Relaxed structures: amorphous SiO2/HfO2 with an oxide layer of 75% Cs and 25% P

Each slab has the added oxide between SiO2 below and HfO2 above. Learned potentials melted, quenched and relaxed it. DFT then relaxed only its middle, for up to 12 steps.

A slab (Cs6Hf24O104P2Si24), relaxed in r2SCAN:
160
Lattice="10.5 0 0 0 10.5 0 0 0 30" pbc="T T F"
O 4.412 6.795 5.043
O 7.144 5.593 5.144
O 6.762 8.245 5.183
O 9.366 8.758 5.191
O 7.743 0.365 5.377
O 1.712 7.989 5.373
O 9.973 4.476 5.626
O 1.966 5.513 5.579
Si 6.051 6.814 5.558
Si 2.872 6.86 5.764
Si 7.913 9.271 5.772
O 7.751 3.126 5.922
Si 8.308 4.665 5.948
Si 0.274 8.526 6.011
O 5.55 1.588 6.053
Si 7.18 1.645 6.252
Si 0.908 4.649 6.485
O 0.64 10.018 6.502
O 3.124 0.401 6.604
O 1.903 3.441 7.008
Si 4.538 0.977 7.171
O 5.881 6.712 7.17
O 10.245 7.582 7.211
O 8.402 5.485 7.345
O 3.268 7.054 7.342
O 7.734 9.245 7.421
Si 1.796 0.036 7.474
O 4.245 4.676 7.546
O 7.498 1.3 7.83
O 0.429 5.288 7.918
Si 4.544 6.226 7.928
Si 3.195 3.532 8.02
Si 9.655 6.299 7.996
O 5.365 10.351 8.021
O 4.045 2.17 8.129
O 1.057 1.199 8.368
Si 6.973 10.341 8.379
O 2.264 9.379 8.519
O 4.524 6.406 9.544
O 9.074 6.728 9.471
O 2.929 3.711 9.615
O 7.497 10.006 9.842
Si 0.642 1.298 9.935
O 9.603 0.864 10.127
Si 2.535 9.501 10.098
O 6.768 5.89 10.31
O 4.058 9.815 10.478
O 1.687 0.29 10.635
O 0.725 2.716 10.693
P 5.296 5.893 10.817
Si 8.123 6.695 10.825
O 9.963 8.883 10.821
Si 8.863 10.081 10.766
Si 3.77 3.288 10.95
O 1.991 8.207 10.867
O 5.036 4.343 10.968
O 4.497 1.841 11.125
O 7.54 8.028 11.562
Si 4.425 0.287 11.733
Si 0.68 8.394 11.819
O 8.779 5.656 11.874
O 4.971 6.623 12.039
Si 1.189 3.028 12.237
O 2.753 3.532 12.18
O 5.852 10.265 12.241
O 8.348 10.348 12.267
O 0.465 6.913 12.397
Cs 7.619 2.772 12.707
Si 7.126 9.272 12.691
O 0.291 4.244 12.779
O 3.318 0.251 12.893
Si 10.011 5.709 12.987
O 0.943 9.489 12.96
O 1.077 1.679 13.115
Si 1.816 0.246 13.633
O 7.06 8.861 14.176
Cs 2.908 6.082 14.42
O 9.603 5.907 14.461
O 1.914 0.061 15.162
Cs 6.655 6.165 15.29
O 4.554 3.782 15.828
Cs 4.837 0.162 16.054
Cs 10.392 3.487 16.235
Cs 10.242 8.484 16.241
P 3.656 3.695 17.028
O 2.537 4.789 16.987
O 8.145 5.011 17.107
O 3.065 2.26 17.194
O 4.279 4.034 18.43
O 9.379 2.818 18.736
O 3.733 7.027 18.85
O 8.999 7.176 18.818
O 3.722 10.286 18.794
Hf 7.777 5.326 18.89
O 1.237 6.984 18.87
O 6.487 7.033 18.886
O 1.222 10.318 18.859
O 6.491 10.437 18.922
O 8.976 10.356 18.873
Hf 2.435 1.491 19.067
O 1.557 3.409 19.084
O 6.787 3.376 19.066
Hf 2.52 5.308 19.173
Hf 7.887 1.625 19.392
Hf 2.563 8.654 19.357
Hf 7.78 8.709 19.398
O 4.007 1.83 20.263
O 9.301 5.08 20.273
Hf 10.445 3.343 20.358
Hf 5.273 3.521 20.39
Hf 5.122 6.91 20.416
Hf 10.336 6.893 20.378
Hf 10.358 10.389 20.439
Hf 5.099 10.472 20.388
O 3.944 5.155 20.616
O 1.254 1.555 20.814
O 1.238 5.254 20.842
O 3.968 8.7 20.766
O 9.198 8.675 20.818
O 6.44 1.649 20.923
O 9.192 1.594 20.892
O 6.459 5.243 20.861
O 1.23 8.668 20.882
O 6.456 8.698 20.908
O 0.076 3.425 22.533
O 0.075 6.924 22.533
O 0.075 10.425 22.533
O 5.322 3.427 22.557
O 5.322 6.926 22.556
O 5.321 10.425 22.557
O 2.604 3.418 22.742
O 7.849 3.428 22.74
O 2.603 6.92 22.739
O 7.848 6.925 22.741
O 2.604 10.421 22.742
O 7.847 10.426 22.743
Hf 1.49 1.67 23.021
Hf 6.734 1.677 23.038
Hf 1.49 5.17 23.018
Hf 6.734 5.175 23.039
Hf 1.489 8.671 23.018
Hf 6.734 8.674 23.038
Hf 4.069 3.419 24.14
Hf 9.326 3.425 24.12
Hf 4.069 6.92 24.138
Hf 9.326 6.924 24.12
Hf 4.07 10.419 24.14
Hf 9.325 10.424 24.12
O 0.117 1.674 24.488
O 5.365 1.673 24.512
O 0.12 5.171 24.489
O 5.365 5.173 24.514
O 0.119 8.675 24.487
O 5.365 8.671 24.513
O 2.921 1.669 24.561
O 8.178 1.678 24.555
O 2.922 5.17 24.556
O 8.18 5.177 24.556
O 2.921 8.669 24.556
O 8.18 8.674 24.555

A slab (Cs6Hf24O104P2Si24), relaxed in r2SCAN:
160
Lattice="10.5 0 0 0 10.5 0 0 0 30" pbc="T T F"
O 4.008 6.889 5.023
O 1.86 5.415 5.149
O 0.987 2.714 5.161
O 1.375 8.033 5.207
O 0.278 0.039 5.353
O 5.607 4.732 5.393
O 6.736 7.254 5.408
Si 2.464 6.873 5.62
O 9.162 8.438 5.561
O 5.872 1.86 5.744
Si 5.41 6.345 5.717
Si 0.933 4.253 5.782
O 9.908 4.815 5.888
Si 0.179 8.973 5.86
Si 1.073 1.298 6.012
O 6.916 9.828 6.006
O 2.594 0.757 6.234
Si 6.163 3.413 6.21
O 7.766 3.491 6.229
Si 7.649 8.38 6.198
Si 6.219 0.589 6.741
Si 8.824 4.387 7.028
O 2.664 7.051 7.239
O 1.383 4.031 7.312
O 5.21 6.527 7.316
O 4.829 0.07 7.437
O 0.527 1.597 7.542
O 0.377 8.959 7.458
Si 3.307 0.58 7.689
O 5.564 3.476 7.711
O 8.032 5.595 7.708
O 7.77 8.082 7.809
O 7.292 1.156 7.853
Si 3.836 6.4 8.166
O 3.392 2.081 8.311
Si 0.557 3.048 8.291
O 9.531 3.603 8.269
O 3.46 4.846 8.289
Si 4.21 3.451 8.575
O 2.446 10.055 8.651
Si 7.881 6.78 8.778
Si 1.026 9.324 8.937
Si 7.394 1.003 9.511
O 1.374 3.231 9.632
O 9.232 6.772 9.638
O 4.074 7.055 9.618
O 1.086 7.88 9.738
O 6.656 6.535 9.83
O 0.411 10.469 9.936
O 8.881 1.424 10.021
O 4.49 3.577 10.118
O 7.053 9.978 10.061
O 6.38 1.939 10.354
Si 0.026 6.926 10.578
Si 5.295 6.834 10.676
Si 10.113 0.99 10.964
O 0.506 5.358 10.997
Si 1.111 3.812 11.107
O 5.513 8.226 11.489
O 0.314 2.411 11.622
Si 4.193 4.054 11.591
Si 6.544 9.513 11.556
O 4.839 5.588 11.688
O 2.561 3.96 11.876
O 10.114 7.789 11.859
Si 6.254 1.912 12.026
O 9.929 0.022 12.237
O 5.761 0.284 12.247
O 7.812 8.994 12.41
O 4.903 2.866 12.451
Si 9.431 9.016 12.723
O 7.511 2.34 12.812
Cs 2.582 0.73 13.284
O 9.837 8.791 14.201
Cs 7.802 4.929 14.39
Cs 6.633 0.395 16.041
Cs 4.242 7.244 16.313
O 8.309 7.236 16.285
Hf 9.727 8.699 16.269
O 9.337 0.011 16.538
O 6.543 3.247 16.504
O 1.047 8.092 16.746
O 4.316 4.328 17.019
Cs 9.572 2.809 17.134
O 2.032 5.661 17.381
Cs 2.508 0.022 17.457
P 5.72 3.988 17.517
O 6.549 5.276 17.997
Hf 7.932 6.932 18.24
O 6.691 8.456 18.339
O 1.636 2.646 18.406
Hf 0.836 6.848 18.428
O 9.674 5.645 18.491
O 9.529 8.234 18.601
O 4.994 0.494 18.717
Hf 2.709 4.324 18.74
O 5.501 3.354 18.912
O 4.249 5.763 19.45
O 9.986 1.377 19.585
O 1.421 8.494 19.647
Hf 6.302 9.879 19.715
O 1.301 5.285 19.793
O 4.291 8.365 19.81
O 6.872 1.393 19.956
O 7.917 6.223 20.228
Hf 1.357 1.919 20.291
Hf 6.429 4.822 20.289
O 2.869 0.503 20.371
Hf 4.713 1.734 20.435
O 3.101 3.063 20.388
O 8.189 3.713 20.427
P 4.218 6.94 20.443
Hf 9.79 5.126 20.583
Hf 9.87 8.851 20.582
O 8.223 9.943 20.66
Hf 8.571 1.71 20.852
Hf 2.622 9.132 21.108
O 5.549 6.691 21.2
O 10.352 6.998 21.21
O 0.18 3.316 21.266
O 2.963 7.018 21.277
O 0.644 10.262 21.322
O 5.242 10.404 21.34
O 5.63 3.382 21.355
O 4.162 1.665 22.911
O 9.412 1.668 22.9
O 4.161 5.164 22.911
O 9.415 5.17 22.897
O 4.158 8.672 22.912
O 9.412 8.678 22.897
O 1.443 1.669 23.103
O 6.69 1.666 23.105
O 1.444 5.166 23.099
O 6.69 5.169 23.097
O 1.441 8.67 23.104
O 6.687 8.669 23.098
Hf 0.329 3.417 23.382
Hf 5.576 3.417 23.391
Hf 0.331 6.918 23.38
Hf 5.575 6.918 23.392
Hf 0.327 10.421 23.385
Hf 5.573 10.418 23.394
Hf 2.913 1.665 24.497
Hf 8.167 1.667 24.488
Hf 2.912 5.163 24.495
Hf 8.166 5.169 24.482
Hf 2.911 8.667 24.498
Hf 8.165 8.669 24.483
O 9.463 6.921 24.85
O 1.765 3.418 24.918
O 4.21 3.413 24.867
O 7.02 3.421 24.913
O 9.46 3.419 24.853
O 1.768 6.915 24.913
O 4.21 6.916 24.867
O 7.021 6.92 24.911
O 1.766 10.419 24.918
O 4.209 10.417 24.873
O 7.019 10.416 24.916
O 9.461 10.421 24.86

A slab (Cs6Hf24O104P2Si24), relaxed in r2SCAN:
160
Lattice="10.5 0 0 0 10.5 0 0 0 31" pbc="T T F"
O 7.545 0.778 5.478
O 10.329 0.141 5.594
O 1.851 8.677 5.705
O 4.796 1.503 5.821
O 2.401 5.958 5.923
O 2.276 0.732 5.971
O 6.737 3.185 5.989
Si 8.825 0.057 6.206
Si 6.364 1.635 6.235
O 4.416 7.71 6.207
O 8.548 8.969 6.201
Si 1.202 10.078 6.299
O 6.147 5.694 6.401
Si 2.773 7.508 6.359
O 2.776 3.269 6.481
Si 3.366 1.736 6.588
O 0.393 4.509 6.937
Si 2.027 4.667 6.891
Si 6.69 4.343 7.102
O 9.346 6.672 7.142
Si 5.548 6.995 7.163
Si 8.456 7.984 7.467
O 8.212 4.478 7.645
O 8.913 0.657 7.738
O 6.854 7.806 7.675
O 6.475 1.238 7.817
Si 9.656 5.201 7.753
O 0.888 9.844 7.889
O 2.497 7.604 7.958
O 3.584 1.217 8.104
O 5.593 3.934 8.244
O 2.55 5.073 8.379
O 4.798 6.534 8.523
Si 7.773 1.135 8.8
O 9.142 8.653 8.771
Si 3.217 6.475 8.869
Si 0.05 9.358 9.192
O 10.115 5.268 9.3
O 8.252 2.538 9.478
Si 3.882 1.04 9.685
Si 5.282 3.672 9.81
O 7.414 0.199 10.062
O 5.104 2.078 10.064
O 0.846 8.295 10.129
O 10.249 0.084 10.231
O 2.479 1.556 10.376
O 3.92 4.253 10.449
O 3.017 6.76 10.409
O 4.258 10.145 10.415
O 6.583 4.299 10.577
Si 7.86 3.334 10.844
Si 10.325 5.104 10.88
O 1.32 4.565 11.189
O 9.16 4.101 11.426
Si 7.284 0.632 11.629
Si 2.856 4.339 11.671
O 10.15 6.515 11.659
Si 0.579 7.844 11.669
Si 10.151 0.06 11.856
O 7.266 2.247 11.883
Si 2.272 1.483 11.978
Si 3.315 7.066 11.966
O 4.427 8.197 12.102
Si 4.479 9.848 12.127
O 6.007 10.444 12.259
O 8.667 0.304 12.393
O 0.728 1.159 12.396
O 10.393 9.075 12.443
O 2.738 2.957 12.545
O 1.911 7.612 12.531
O 3.229 0.351 12.585
O 3.45 5.552 12.603
O 4.555 9.73 14.078
Cs 5.332 2.201 14.35
Cs 0.551 3.624 15.128
O 5.734 7.831 15.289
P 5.418 9.307 15.295
O 6.72 10.21 15.335
Cs 8.738 8.321 15.504
O 2.955 2.488 16.324
O 0.239 6.276 16.307
O 4.76 9.813 16.618
Cs 1.652 10.276 16.628
O 7.941 1.74 16.705
Cs 6.104 5.08 16.697
O 5.265 2.149 17.233
Cs 3.083 7.036 17.201
Hf 6.548 0.456 17.381
P 3.781 2.403 17.588
Hf 9.969 5.906 17.987
O 8.064 6.331 18.234
O 10.262 1.056 18.307
O 10.152 3.969 18.296
Hf 8.826 2.377 18.383
O 3.701 3.741 18.369
O 7.264 9.398 18.367
O 3.362 1.222 18.488
O 7.431 3.968 19.203
O 7.229 1.325 19.267
O 0.664 9.29 19.426
O 0.609 6.185 19.544
O 3.971 9.219 19.454
O 4.154 6.094 19.622
O 1.427 2.435 20.097
Hf 0.327 0.724 20.181
Hf 7.554 6.038 20.188
Hf 3.968 0.527 20.319
Hf 3.984 4.261 20.367
Hf 7.489 9.271 20.352
O 5.001 2.387 20.477
O 9.311 2.425 20.476
Hf 0.389 4.026 20.461
O 8.829 7.649 20.489
O 6.258 7.575 20.576
Hf 7.012 2.814 20.714
Hf 4.135 7.764 20.714
Hf 0.441 7.903 20.711
O 2.204 0.142 21.111
O 2.209 4.756 21.107
O 5.917 4.785 21.072
O 9.116 5.052 21.083
O 5.764 10.289 21.079
O 9.173 10.274 21.06
O 2.272 7.522 21.238
O 0.462 3.691 22.686
O 3.963 3.691 22.684
O 7.466 3.693 22.682
O 0.455 8.942 22.679
O 3.964 8.941 22.679
O 7.475 8.943 22.679
O 0.463 0.97 22.873
O 3.964 0.966 22.875
O 7.466 0.969 22.87
O 0.461 6.217 22.875
O 3.962 6.216 22.876
O 7.463 6.219 22.871
Hf 2.21 5.102 23.169
Hf 5.713 5.103 23.166
Hf 9.211 5.1 23.166
Hf 2.211 10.355 23.162
Hf 5.716 10.354 23.16
Hf 9.214 10.35 23.164
Hf 0.463 2.436 24.268
Hf 3.964 2.438 24.265
Hf 7.466 2.436 24.264
Hf 0.46 7.689 24.263
Hf 3.963 7.688 24.262
Hf 7.465 7.688 24.262
O 2.213 3.731 24.641
O 5.715 3.73 24.637
O 9.209 3.728 24.64
O 2.209 8.982 24.63
O 5.716 8.981 24.63
O 9.214 8.98 24.642
O 2.213 1.29 24.689
O 5.715 1.289 24.689
O 9.213 1.285 24.691
O 2.211 6.542 24.691
O 5.713 6.541 24.689
O 9.21 6.537 24.691

A slab (Cs6Hf24O104P2Si24), relaxed in r2SCAN:
160
Lattice="10.5 0 0 0 10.5 0 0 0 30" pbc="T T F"
O 3.939 5.173 5.038
O 6.318 6.711 5.016
O 8.316 8.392 5.194
O 9.181 1.003 5.335
O 1.421 1.264 5.269
O 1.202 4.577 5.334
O 3.978 0.631 5.47
O 8.992 4.563 5.532
O 10.44 6.802 5.542
O 5.67 9.144 5.502
O 0.269 9.429 5.47
O 6.534 1.057 5.694
Si 5.37 5.598 5.707
Si 6.825 8.054 5.777
Si 0.126 0.5 5.853
O 6.305 4.277 5.864
Si 2.709 4.539 5.926
Si 9.786 8.22 5.9
Si 10.389 5.257 6.015
Si 5.329 0.082 6.145
Si 2.78 1.459 6.138
O 3.137 3.019 6.223
Si 7.97 1.132 6.417
Si 7.769 4.099 6.522
O 8.038 2.604 7.052
O 4.993 6.322 7.108
O 2.613 5.385 7.31
O 7.034 8.044 7.406
O 0.086 0.824 7.465
O 9.595 8.329 7.516
O 8.042 10.459 7.529
O 2.591 0.856 7.639
O 10.423 5.112 7.649
O 5.168 0.045 7.768
O 7.86 4.992 7.872
Si 8.206 8.943 8.094
Si 3.793 6.082 8.151
Si 1.27 0.757 8.566
Si 9.235 4.966 8.741
O 3.285 7.424 8.896
Si 4.403 0.186 9.189
O 4.42 5.083 9.255
O 1.133 9.861 9.357
O 1.365 1.951 9.643
O 9.394 3.656 9.692
O 8.119 8.966 9.672
O 4.721 1.639 9.838
O 9.12 6.229 9.762
O 4.578 9.344 10.148
Si 3.638 7.997 10.385
Si 5.128 5.379 10.68
O 6.705 5.675 10.652
Si 1.091 9.525 10.957
Si 8.207 6.079 11.113
O 4.402 6.789 11.195
O 2.292 8.441 11.184
Si 8.519 8.99 11.245
Si 1.529 1.949 11.278
Si 4.638 2.37 11.336
Si 9.339 3.397 11.323
O 10.141 8.997 11.378
O 4.945 3.973 11.457
O 3.042 2.32 11.739
O 8.268 2.264 11.679
O 1.333 0.408 11.766
O 0.358 2.949 11.801
O 8.113 7.518 11.857
O 7.73 10.214 11.893
O 8.884 4.852 11.955
O 5.737 1.549 12.164
Si 7.35 1.211 12.595
Cs 5.487 9.035 13.991
O 7.478 1.161 14.125
O 3.341 8.476 15.765
Cs 3.03 5.261 15.992
O 5.648 8.651 16.721
O 0.513 4.944 16.991
Cs 6.168 1.249 17.106
P 4.162 8.584 17.068
Cs 1.268 1.883 17.169
Cs 0.775 8.322 17.184
Cs 6.453 5.675 17.338
O 3.709 9.877 17.835
O 3.854 3.32 17.879
O 8.98 3.758 17.93
O 3.846 7.273 17.884
P 9.943 4.965 18.035
O 9.249 6.357 18.081
O 10.442 4.775 19.535
O 7.675 1.511 19.704
O 2.427 1.552 19.674
O 2.525 5.136 19.701
O 7.675 8.661 19.748
O 4.933 1.513 19.751
O 10.172 1.497 19.784
O 5.056 5.155 19.774
O 2.382 8.544 19.761
O 10.149 8.674 19.82
Hf 3.69 3.341 19.885
O 4.919 8.606 19.889
O 7.867 5.106 19.962
Hf 3.668 6.863 20.049
Hf 3.614 10.294 20.004
Hf 8.829 3.215 20.113
Hf 8.793 6.984 20.14
Hf 8.851 10.344 20.271
Hf 1.088 1.581 21.268
Hf 6.217 1.575 21.298
Hf 1.155 5.051 21.277
Hf 6.31 5.078 21.333
Hf 1.067 8.569 21.297
Hf 6.246 8.618 21.337
O 2.186 3.323 21.455
O 7.402 3.259 21.543
O 2.159 10.327 21.503
O 10.138 6.745 21.64
O 2.178 6.809 21.557
O 7.383 6.909 21.585
O 7.411 10.357 21.649
O 4.9 3.327 21.694
O 10.134 3.358 21.703
O 4.857 10.361 21.747
O 4.875 6.827 21.763
O 10.139 10.339 21.804
O 0.775 1.572 23.422
O 6.025 1.573 23.424
O 0.775 5.081 23.42
O 6.025 5.077 23.424
O 0.777 8.579 23.421
O 6.026 8.578 23.424
O 3.498 1.582 23.618
O 8.747 1.583 23.618
O 3.498 5.081 23.619
O 8.746 5.082 23.616
O 3.498 8.581 23.617
O 8.749 8.58 23.617
Hf 4.612 3.332 23.91
Hf 9.861 3.333 23.907
Hf 4.613 6.832 23.907
Hf 9.863 6.831 23.905
Hf 4.614 10.331 23.907
Hf 9.864 10.332 23.905
Hf 2.027 1.578 25.006
Hf 7.278 1.579 25.008
Hf 2.026 5.08 25.006
Hf 7.278 5.08 25.009
Hf 2.027 8.58 25.006
Hf 7.279 8.579 25.008
O 0.735 3.333 25.376
O 3.175 3.33 25.434
O 5.985 3.33 25.382
O 8.426 3.332 25.434
O 0.734 6.833 25.378
O 3.175 6.83 25.432
O 5.985 6.834 25.38
O 8.427 6.829 25.432
O 0.734 10.331 25.378
O 3.175 10.331 25.431
O 5.985 10.332 25.38
O 8.426 10.33 25.43

A slab (Cs6Hf24O104P2Si24), relaxed in r2SCAN:
160
Lattice="10.5 0 0 0 10.5 0 0 0 31" pbc="T T F"
O 1.486 5.811 5.411
O 1.448 0.438 5.705
O 2.027 2.975 5.667
O 0.643 8.482 5.768
O 9.312 0.175 6.086
O 3.98 1.221 6.082
Si 1.259 4.335 6.124
O 6.756 0.891 6.248
O 10.128 4.132 6.164
Si 1.515 7.2 6.32
O 5.111 9.277 6.329
Si 0.287 9.986 6.327
Si 2.407 1.551 6.401
O 3.102 7.544 6.534
Si 5.26 0.381 6.653
Si 8.188 0.898 7.06
Si 4.492 8.036 7.212
O 7.865 5.227 7.341
O 8.543 2.497 7.387
Si 9.067 4.085 7.419
O 5.612 6.841 7.407
O 1.867 4.511 7.628
O 0.76 6.857 7.726
O 2.063 1.444 8.031
O 0.387 9.993 7.95
Si 6.961 6.324 8.206
O 5.217 0.581 8.254
O 8.077 10.421 8.405
Si 0.943 5.465 8.547
O 7.754 7.709 8.639
O 10.018 4.666 8.67
O 4.125 8.691 8.669
Si 0.948 0.635 8.951
Si 7.772 9.152 9.387
Si 4.861 9.972 9.362
O 10.431 1.767 9.65
O 6.603 5.509 9.582
O 1.65 5.767 9.927
O 6.26 9.405 9.982
O 8.156 3.388 10.205
O 1.495 10.165 10.151
O 4.037 0.252 10.448
O 8.79 8.995 10.604
Si 6.98 4.395 10.727
Si 9.553 2.678 10.76
O 5.663 3.56 11.135
O 10.419 3.954 11.332
Si 2.408 6.164 11.278
O 2.646 7.813 11.251
O 3.713 5.222 11.394
O 9.796 6.739 11.381
Si 1.799 9.252 11.455
Si 3.862 0.813 11.943
O 9.091 1.719 11.95
O 3.5 2.394 11.962
Si 4.39 3.848 12.14
O 7.362 5.233 12.084
Si 10.393 5.415 12.08
Si 9.355 8.436 12.054
Cs 5.417 7.635 12.199
O 0.484 8.799 12.236
O 2.675 10.266 12.45
O 1.443 5.734 12.517
O 5.237 0.46 12.702
O 8.892 9.806 12.962
O 8.324 7.542 13.111
Si 8.118 5.918 13.346
Si 8.966 0.868 13.36
O 9.561 5.183 13.491
O 4.579 4.146 13.657
O 7.43 1.199 14.024
Si 6.074 0.32 14.09
O 10.093 1.282 14.384
O 6.398 9.28 14.392
Cs 1.854 3.223 14.574
O 7.28 6.045 14.722
Cs 1.436 9.677 15.104
O 4.918 0.789 15.171
Hf 7.511 7.972 15.392
O 9.338 8.335 15.874
Cs 6 4.078 16.517
P 4.567 0.867 16.724
O 3.689 2.055 16.861
Cs 9.244 1.971 17.032
O 6.408 8.15 17.006
O 3.928 10.019 17.225
O 5.946 0.816 17.422
Hf 9.849 8.211 17.836
Cs 3.159 6.237 17.908
O 1.326 8.585 18.033
O 8.981 6.486 18.148
O 8.594 9.786 18.151
Hf 5.81 9.401 18.424
Hf 2.436 9.916 19.236
O 0.974 0.744 19.264
O 6.517 5.183 19.372
O 4.373 8.448 19.468
O 3.854 0.757 19.761
O 8.886 1.533 19.865
O 8.859 4.111 19.892
O 9.683 8.224 19.91
O 7.008 8.262 19.944
O 6.531 0.196 20.025
O 3.83 4.51 19.96
Hf 8.193 6.206 20.021
Hf 8.394 9.894 20.102
P 8.485 2.84 20.624
O 1.585 6.189 20.846
O 6.984 2.838 21.024
Hf 5.592 4.638 21.034
O 1.672 9.496 21.031
Hf 0.513 1.134 21.166
Hf 5.134 1.074 21.172
O 1.573 2.783 21.23
Hf 0.51 7.744 21.35
Hf 5.385 7.857 21.277
Hf 2.515 4.495 21.384
O 6.739 6.312 21.556
O 9.46 6.456 21.716
O 9.582 10.051 21.733
O 9.461 2.652 21.806
O 4.387 2.92 21.812
O 4.221 6.238 21.776
O 4.661 9.731 21.848
O 0.367 1.064 23.403
O 5.62 1.055 23.415
O 0.369 4.562 23.407
O 5.624 4.557 23.413
O 5.625 8.05 23.418
O 0.372 8.059 23.408
O 3.094 1.05 23.599
O 8.34 1.065 23.607
O 3.094 4.55 23.601
O 8.342 4.567 23.612
O 3.098 8.049 23.606
O 8.342 8.062 23.61
Hf 4.21 2.802 23.893
Hf 9.456 2.814 23.892
Hf 4.212 6.298 23.896
Hf 9.458 6.313 23.896
Hf 4.21 9.801 23.898
Hf 9.455 9.814 23.89
Hf 1.62 1.052 24.987
Hf 6.872 1.06 25.001
Hf 1.621 4.55 24.991
Hf 6.871 4.56 25.003
Hf 1.622 8.05 24.992
Hf 6.873 8.057 25.005
O 0.328 2.81 25.363
O 2.769 2.799 25.414
O 5.577 2.809 25.37
O 8.02 2.811 25.423
O 0.326 6.308 25.369
O 2.767 6.297 25.415
O 5.574 6.301 25.378
O 8.02 6.314 25.429
O 0.325 9.814 25.361
O 2.765 9.8 25.415
O 5.574 9.807 25.377
O 8.017 9.811 25.42

A slab (Cs6Hf24O104P2Si24), relaxed in r2SCAN:
160
Lattice="10.5 0 0 0 10.5 0 0 0 31" pbc="T T F"
O 3.78 10.468 5.43
O 1.109 0.936 5.508
O 9.047 0.356 5.719
O 6.567 9.819 5.688
O 8.426 7.992 5.847
Si 2.573 0.771 6.189
Si 8.095 9.594 6.221
Si 10.237 1.318 6.343
O 6.473 6.124 6.345
O 10.096 2.97 6.354
Si 5.128 10.182 6.354
O 3.135 2.263 6.528
O 8.878 5.301 6.592
Si 7.968 6.648 6.702
O 5.051 3.951 6.873
O 5.435 1.147 7.035
O 4.681 8.892 7.239
Si 4.541 2.48 7.324
Si 9.962 4.317 7.316
Si 5.628 5.337 7.496
O 0.673 5.413 7.595
O 2.347 10.496 7.625
O 8.275 9.634 7.833
O 10.433 0.871 7.898
O 2.32 7.533 8.014
O 4.578 6.407 8.104
O 7.896 7.128 8.271
Si 3.906 7.888 8.252
Si 0.96 6.769 8.489
O 10.276 7.886 8.477
Si 1.273 0.52 8.729
O 6.603 4.826 8.694
O 9.624 3.639 8.762
Si 8.754 8.41 8.785
O 4.354 2.448 8.93
O 1.847 1.902 9.346
O 2.801 4.43 9.628
O 4.045 8.727 9.635
Si 3.057 2.847 9.829
O 1.001 9.945 9.884
O 1.093 6.315 10.056
Cs 5.974 0.506 10.327
Si 9.337 3.442 10.348
Si 6.881 5.1 10.311
O 8.476 8.863 10.274
O 8.446 4.768 10.667
Si 2.373 5.576 10.707
O 6.606 6.665 10.652
O 8.508 2.116 10.782
O 3.522 6.669 10.961
O 0.231 3.249 11.213
Si 3.788 8.237 11.168
O 3.34 2.593 11.393
O 5.98 4.24 11.362
Si 1.101 9.746 11.501
O 2.548 9.064 11.809
Si 8.789 8.998 11.866
O 5.177 8.457 11.969
O 10.406 8.766 12.028
O 0.968 0.722 12.129
Si 6.334 7.291 12.138
O 2.211 4.911 12.153
O 8.485 10.485 12.303
Si 8.178 1.602 12.383
Si 0.467 2.225 12.503
O 7.764 7.966 12.601
Si 2.964 3.56 12.668
O 6.706 1.846 12.758
Si 5.877 4.454 13.043
O 5.719 6.158 13.079
O 9.519 2.162 13.225
O 1.703 2.814 13.419
O 4.318 3.903 13.45
O 6.953 4.199 14.133
Cs 9.509 4.696 15.239
O 4.142 9.043 15.903
Cs 3.19 1.385 16
Cs 5.474 5.733 16.298
O 0.485 1.819 16.974
O 6.24 8.509 17.201
Cs 7.729 0.944 17.312
P 4.71 8.929 17.287
Cs 0.85 7.787 17.59
O 8.436 6.296 17.698
O 9.444 3.488 17.985
O 1.442 3.943 18.022
O 4.584 10.298 18.028
P 0.374 2.812 18.09
O 3.962 7.798 18.066
Hf 7.5 7.829 18.753
O 3.572 2.389 18.91
O 8.879 9.218 18.891
Hf 8.715 4.95 19.243
Hf 3.076 4.245 19.418
O 0.401 2.192 19.513
O 2.301 6.163 19.594
O 6.063 1.676 19.72
O 5.85 8.551 19.728
O 7.121 6.081 19.761
Hf 4.258 0.789 19.887
O 4.707 5.368 19.978
O 10.199 5.829 19.955
O 0.862 9.21 20.023
Hf 3.944 7.374 20.168
O 3.632 9.366 20.432
O 7.725 3.845 20.802
Hf 9.515 9.348 20.831
O 2.31 3.921 21.119
O 8.015 8.065 21.064
O 2.63 0.993 21.229
O 7.925 0.232 21.325
Hf 6.845 2.069 21.442
Hf 6.228 5.349 21.395
Hf 1.091 5.938 21.382
Hf 1.049 2.271 21.46
Hf 6.444 9.187 21.501
Hf 1.963 9.455 21.576
O 2.587 7.435 21.709
O 0.126 0.361 21.933
O 5.333 0.473 21.868
O 5.345 7.288 21.893
O 5.397 3.655 21.966
O 0.007 3.945 21.992
O 10.484 7.602 21.964
O 1.232 2.152 23.579
O 6.485 2.152 23.585
O 1.235 5.648 23.577
O 6.484 5.653 23.585
O 1.234 9.149 23.579
O 6.488 9.149 23.583
O 3.959 2.154 23.781
O 9.205 2.153 23.773
O 3.958 5.655 23.779
O 9.207 5.655 23.772
O 3.957 9.156 23.781
O 9.209 9.153 23.773
Hf 5.073 0.405 24.072
Hf 10.322 0.405 24.061
Hf 5.074 3.906 24.07
Hf 10.322 3.904 24.059
Hf 5.071 7.406 24.071
Hf 10.323 7.404 24.06
Hf 2.486 2.153 25.165
Hf 7.739 2.151 25.167
Hf 2.485 5.652 25.166
Hf 7.741 5.654 25.166
Hf 2.484 9.153 25.167
Hf 7.741 9.15 25.167
O 1.193 0.403 25.534
O 6.447 0.403 25.542
O 1.192 3.904 25.533
O 6.446 3.906 25.542
O 1.192 7.404 25.534
O 6.445 7.408 25.541
O 3.633 0.404 25.596
O 8.888 0.402 25.588
O 3.634 3.904 25.593
O 8.886 3.904 25.585
O 3.631 7.404 25.594
O 8.889 7.402 25.59
